Relaxed structures: Pm-3m AuZn(110) on R-3m Bi2Te3(0001)

5 cells of AuZn(110) on 4 of Bi2Te3(0001), with [1-10] along [1-210]; the film is strained by −1.1% and −3.1% in the plane and +2.7% along its normal. The learned potential PET-MAD placed the film on the substrate, for up to three pairs of terminations. DFT then relaxed up to 6 Å on each side of the interface, with the rest of the substrate held and the rest of the film rigid, and the same atoms of each slab alone.

The interface (30 Au, 24 Bi, 36 Te and 30 Zn atoms), relaxed in r2SCAN+rVV10:
120
Lattice="4.3932 0 0 0 15.2184 0 0 0 56" pbc="T T F"
Te 0.007 0.005 6.547
Te 2.204 3.81 6.547
Te 0.007 7.614 6.547
Te 2.204 11.419 6.547
Bi 2.203 1.273 8.254
Bi 0.007 5.078 8.254
Bi 2.203 8.882 8.254
Bi 0.007 12.687 8.254
Te 0.003 2.54 10.319
Te 2.2 6.345 10.319
Te 0.003 10.149 10.319
Te 2.2 13.954 10.319
Bi 0 0 12.355
Bi 2.197 3.805 12.355
Bi 0 7.609 12.355
Bi 2.197 11.414 12.355
Te 2.197 1.268 14.074
Te 0 5.073 14.074
Te 2.197 8.877 14.074
Te 0 12.682 14.074
Te 0 2.536 17.087
Te 2.197 6.341 17.087
Te 0 10.146 17.087
Te 2.197 13.95 17.087
Bi 0 0 18.805
Bi 2.197 3.805 18.805
Bi 0 7.609 18.805
Bi 2.197 11.414 18.805
Te 2.197 1.268 20.844
Te 0 5.073 20.844
Te 2.197 8.877 20.844
Te 0 12.682 20.844
Bi 0 2.536 22.882
Bi 2.197 6.341 22.882
Bi 0 10.146 22.882
Bi 2.197 13.95 22.882
Te 0 0 24.601
Te 2.197 3.805 24.601
Te 0 7.609 24.601
Te 2.197 11.414 24.601
Te 2.197 1.268 27.614
Te 0 5.073 27.614
Te 2.197 8.877 27.614
Te 0 12.682 27.614
Bi 0 2.536 29.333
Bi 2.197 6.341 29.333
Bi 0 10.146 29.333
Bi 2.197 13.95 29.333
Te 4.389 0.003 31.397
Te 2.187 3.793 31.377
Te 4.383 7.613 31.39
Te 2.222 11.423 31.395
Bi 2.221 1.258 33.432
Bi 4.376 5.067 33.383
Bi 2.226 8.889 33.414
Bi 4.365 12.677 33.429
Te 2.168 6.34 35.137
Te 0.01 2.545 35.189
Te 4.383 10.141 35.198
Te 2.23 13.95 35.227
Zn 3.464 1.862 37.937
Au 1.27 6.426 37.926
Zn 3.463 10.984 37.946
Zn 3.495 14.031 37.949
Au 1.266 0.359 38.034
Au 1.315 3.418 37.996
Au 1.308 9.424 38.013
Au 1.269 12.472 38.024
Zn 3.497 4.91 38.059
Zn 3.492 7.923 38.061
Zn 1.262 4.915 40.248
Au 3.473 0.328 40.324
Zn 1.279 1.864 40.256
Zn 1.261 7.923 40.257
Au 3.489 9.488 40.341
Zn 1.279 10.984 40.263
Au 3.469 12.521 40.327
Zn 1.282 14.028 40.257
Au 3.488 3.354 40.356
Au 3.435 6.414 40.388
Au 1.279 0.33 42.562
Zn 3.482 1.844 42.611
Au 1.293 3.374 42.563
Zn 3.489 4.889 42.615
Au 1.289 6.422 42.595
Zn 3.491 7.956 42.606
Au 1.298 9.469 42.566
Zn 3.486 10.995 42.607
Au 1.28 12.511 42.568
Zn 3.474 14.031 42.599
Au 3.506 0.334 44.855
Zn 1.31 1.856 44.855
Au 3.506 3.378 44.855
Zn 1.31 4.9 44.855
Au 3.506 6.422 44.855
Zn 1.31 7.944 44.855
Au 3.506 9.465 44.855
Zn 1.31 10.987 44.855
Au 3.506 12.509 44.855
Zn 1.31 14.031 44.855
Au 1.306 0.333 47.096
Zn 3.504 1.857 47.146
Au 1.306 3.377 47.096
Zn 3.504 4.9 47.146
Au 1.306 6.42 47.096
Zn 3.504 7.944 47.146
Au 1.306 9.464 47.096
Zn 3.504 10.988 47.146
Au 1.306 12.508 47.096
Zn 3.504 14.031 47.146
Au 3.498 0.331 49.399
Au 3.498 3.375 49.399
Au 3.498 6.419 49.399
Au 3.498 9.462 49.399
Au 3.498 12.506 49.399
Zn 1.302 1.854 49.502
Zn 1.302 4.897 49.502
Zn 1.302 7.941 49.502
Zn 1.302 10.985 49.502
Zn 1.302 14.029 49.502

The strained slab of Pm-3m AuZn(110) alone (30 Au and 30 Zn atoms), relaxed in r2SCAN+rVV10:
60
Lattice="4.3932 0 0 0 15.2184 0 0 0 25.6" pbc="T T F"
Zn 3.447 1.857 6.993
Zn 3.447 4.9 6.993
Zn 3.446 7.944 6.995
Zn 3.447 10.988 6.997
Zn 3.447 14.032 6.992
Au 1.25 0.335 7.075
Au 1.25 3.379 7.076
Au 1.25 6.422 7.076
Au 1.249 9.466 7.076
Au 1.252 12.511 7.075
Zn 1.261 1.857 9.317
Zn 1.261 4.901 9.319
Zn 1.261 7.944 9.318
Zn 1.261 10.989 9.317
Zn 1.261 14.033 9.318
Au 3.457 0.335 9.415
Au 3.458 3.379 9.416
Au 3.458 6.422 9.416
Au 3.458 9.466 9.419
Au 3.458 12.511 9.418
Au 1.279 0.337 11.644
Au 1.28 3.38 11.645
Au 1.281 6.424 11.643
Au 1.278 9.468 11.644
Au 1.278 12.512 11.644
Zn 3.476 1.858 11.678
Zn 3.477 4.902 11.679
Zn 3.476 7.945 11.68
Zn 3.475 10.99 11.679
Zn 3.475 14.034 11.68
Au 3.505 0.337 13.927
Zn 1.308 1.859 13.927
Au 3.505 3.381 13.927
Zn 1.308 4.903 13.927
Au 3.505 6.425 13.927
Zn 1.308 7.947 13.927
Au 3.505 9.468 13.927
Zn 1.308 10.99 13.927
Au 3.505 12.512 13.927
Zn 1.308 14.034 13.927
Au 1.305 0.336 16.168
Zn 3.503 1.86 16.218
Au 1.305 3.38 16.168
Zn 3.503 4.903 16.218
Au 1.305 6.423 16.168
Zn 3.503 7.947 16.218
Au 1.305 9.467 16.168
Zn 3.503 10.991 16.218
Au 1.305 12.511 16.168
Zn 3.503 14.034 16.218
Au 3.496 0.334 18.471
Au 3.496 3.378 18.471
Au 3.496 6.422 18.471
Au 3.496 9.465 18.471
Au 3.496 12.509 18.471
Zn 1.301 1.857 18.574
Zn 1.301 4.901 18.574
Zn 1.301 7.944 18.574
Zn 1.301 10.988 18.574
Zn 1.301 14.032 18.574
